Relaxed structures: Fm-3m SrTe(100) on Cmce Ta3I7(001)

5 cells of SrTe(100) on 1 of Ta3I7(001), with [031] along [1-10]; the film is strained by +1.3% and −2.3% in the plane and +0.4% along its normal. The learned potential PET-MAD placed the film on the substrate, for up to three pairs of terminations. DFT then relaxed up to 6 Å on each side of the interface, with the rest of the substrate held and the rest of the film rigid, and the same atoms of each slab alone.

The interface (56 I, 30 Sr, 24 Ta and 30 Te atoms), relaxed in r2SCAN+rVV10:
140
Lattice="10.5116 0 0 0.3796 10.5048 0 0 0 60.48" pbc="T T F"
I 1.857 9.152 7.502
I 9.625 6.599 7.692
I 0.45 2.342 7.83
I 8.55 10.258 7.829
Ta 10.327 8.824 9.494
Ta 1.569 0.478 9.593
Ta 9.437 1.113 9.934
I 4.07 9.453 10.599
I 1.393 6.817 10.688
I 2.848 2.674 10.79
I 8.09 7.811 10.849
I 9.53 3.704 11.038
I 6.852 1.134 11.061
Ta 1.444 9.395 11.776
Ta 0.562 1.659 12.192
Ta 9.217 9.992 12.185
I 4.076 6.673 13.808
I 2.313 0.276 13.887
I 10.531 8.203 13.887
I 1.293 4.109 14.009
I 6.738 9.361 14.009
I 5.086 2.951 14.131
I 7.759 5.529 14.131
I 9.142 1.42 14.21
Ta 3.782 4.746 15.835
Ta 6.012 6.897 15.835
Ta 6.51 4.149 16.239
I 1.784 6.363 16.983
I 4.468 8.952 16.983
I 2.645 2.551 17.159
I 8.246 7.953 17.159
I 6.423 1.553 17.335
I 9.107 4.142 17.335
Ta 4.381 6.356 18.078
Ta 4.88 3.608 18.483
Ta 7.109 5.759 18.483
I 1.749 9.085 20.107
I 3.132 4.976 20.186
I 5.805 7.554 20.186
I 4.153 1.143 20.308
I 9.599 6.396 20.308
I 0.36 2.302 20.43
I 8.578 10.228 20.43
I 6.815 3.832 20.509
Ta 1.664 0.506 22.133
Ta 10.325 8.86 22.133
Ta 9.447 1.104 22.538
I 1.357 6.805 23.281
I 4.042 9.394 23.281
I 2.8 2.701 23.457
I 8.091 7.804 23.457
I 6.85 1.11 23.633
I 9.534 3.7 23.633
Ta 1.444 9.401 24.376
Ta 0.566 1.644 24.781
Ta 9.227 9.999 24.781
I 4.076 6.673 26.406
I 2.313 0.276 26.485
I 10.531 8.203 26.485
I 1.293 4.109 26.607
I 6.738 9.361 26.607
I 5.086 2.951 26.729
I 7.759 5.529 26.729
I 9.142 1.42 26.807
Ta 3.784 4.752 28.44
Ta 6.008 6.89 28.445
Ta 6.524 4.122 28.806
I 1.775 6.385 29.579
I 4.482 8.962 29.6
I 2.642 2.58 29.766
I 8.294 7.935 29.828
I 6.45 1.561 29.932
I 9.125 4.179 29.991
Ta 4.355 6.377 30.691
Ta 7.023 5.733 30.999
Ta 4.888 3.598 31.095
I 4.142 1.257 32.849
I 3.14 4.989 32.804
I 5.917 7.617 32.787
I 6.896 3.9 33.065
Te 9.107 5.843 36.136
Te 2.872 7.942 36.139
Sr 3.672 0.63 36.178
Te 0.532 1.656 36.181
Te 7.174 10.031 36.173
Sr 5.984 6.891 36.342
Sr 10.278 9.004 36.312
Sr 7.944 2.672 36.38
Te 4.828 3.767 36.358
Sr 1.708 4.789 36.358
Sr 0.564 1.641 39.548
Sr 9.106 5.852 39.548
Sr 2.885 7.962 39.536
Sr 7.152 10.048 39.548
Te 3.667 0.591 39.56
Te 7.954 2.696 39.62
Sr 4.824 3.739 39.619
Te 1.706 4.807 39.612
Te 5.996 6.901 39.61
Te 10.275 8.997 39.587
Sr 3.665 0.596 42.919
Te 0.55 1.647 42.919
Sr 7.946 2.697 42.919
Te 4.83 3.748 42.919
Sr 1.715 4.798 42.919
Te 9.111 5.848 42.919
Sr 5.995 6.899 42.919
Te 2.88 7.949 42.919
Sr 10.276 9 42.919
Te 7.16 10.05 42.919
Te 3.665 0.596 46.271
Sr 0.55 1.647 46.271
Te 7.946 2.697 46.271
Sr 4.83 3.748 46.271
Te 1.715 4.798 46.271
Sr 9.111 5.848 46.271
Te 5.995 6.899 46.271
Sr 2.88 7.949 46.271
Te 10.276 9 46.271
Sr 7.16 10.05 46.271
Sr 3.672 0.598 49.625
Te 0.554 1.647 49.581
Sr 7.952 2.699 49.625
Te 4.835 3.748 49.581
Sr 1.721 4.8 49.625
Te 9.115 5.848 49.581
Sr 6.002 6.901 49.625
Te 2.884 7.949 49.581
Sr 10.283 9.002 49.625
Te 7.165 10.05 49.581
Sr 0.556 1.645 52.841
Sr 4.836 3.746 52.841
Sr 9.117 5.847 52.841
Sr 2.886 7.948 52.841
Sr 7.167 10.049 52.841
Te 3.671 0.595 52.972
Te 7.951 2.696 52.972
Te 1.72 4.797 52.972
Te 6.001 6.898 52.972
Te 10.281 8.999 52.972

The strained slab of Fm-3m SrTe(100) alone (30 Sr and 30 Te atoms), relaxed in r2SCAN+rVV10:
60
Lattice="10.5116 0 0 0.3796 10.5048 0 0 0 30.24" pbc="T T F"
Te 0.553 1.642 6.742
Te 4.831 3.74 6.745
Te 9.113 5.844 6.745
Te 2.883 7.945 6.746
Te 7.163 10.045 6.744
Sr 3.67 0.593 6.874
Sr 7.949 2.691 6.877
Sr 1.717 4.796 6.871
Sr 5.999 6.893 6.878
Sr 10.279 8.994 6.877
Te 3.665 0.59 10.134
Sr 0.549 1.641 10.088
Te 7.945 2.691 10.134
Sr 4.829 3.74 10.092
Te 1.715 4.793 10.134
Sr 9.112 5.843 10.091
Te 5.994 6.894 10.135
Sr 2.881 7.946 10.092
Te 10.275 8.995 10.134
Sr 7.161 10.045 10.09
Sr 3.662 0.594 13.445
Te 0.546 1.645 13.445
Sr 7.943 2.695 13.445
Te 4.827 3.746 13.445
Sr 1.711 4.796 13.445
Te 9.108 5.846 13.445
Sr 5.992 6.897 13.445
Te 2.876 7.947 13.445
Sr 10.273 8.998 13.445
Te 7.157 10.049 13.445
Te 3.662 0.594 16.797
Sr 0.546 1.645 16.797
Te 7.943 2.695 16.797
Sr 4.827 3.746 16.797
Te 1.711 4.796 16.797
Sr 9.108 5.846 16.797
Te 5.992 6.897 16.797
Sr 2.876 7.947 16.797
Te 10.273 8.998 16.797
Sr 7.157 10.049 16.797
Te 0.551 1.645 20.107
Te 4.832 3.745 20.107
Te 9.112 5.846 20.107
Te 2.881 7.947 20.107
Te 7.162 10.048 20.107
Sr 3.669 0.596 20.151
Sr 7.949 2.697 20.151
Sr 1.718 4.798 20.151
Sr 5.999 6.899 20.151
Sr 10.28 9 20.151
Sr 0.553 1.643 23.367
Sr 4.833 3.744 23.367
Sr 9.114 5.845 23.367
Sr 2.883 7.946 23.367
Sr 7.163 10.047 23.367
Te 3.667 0.593 23.498
Te 7.948 2.694 23.498
Te 1.717 4.795 23.498
Te 5.998 6.896 23.498
Te 10.278 8.997 23.498
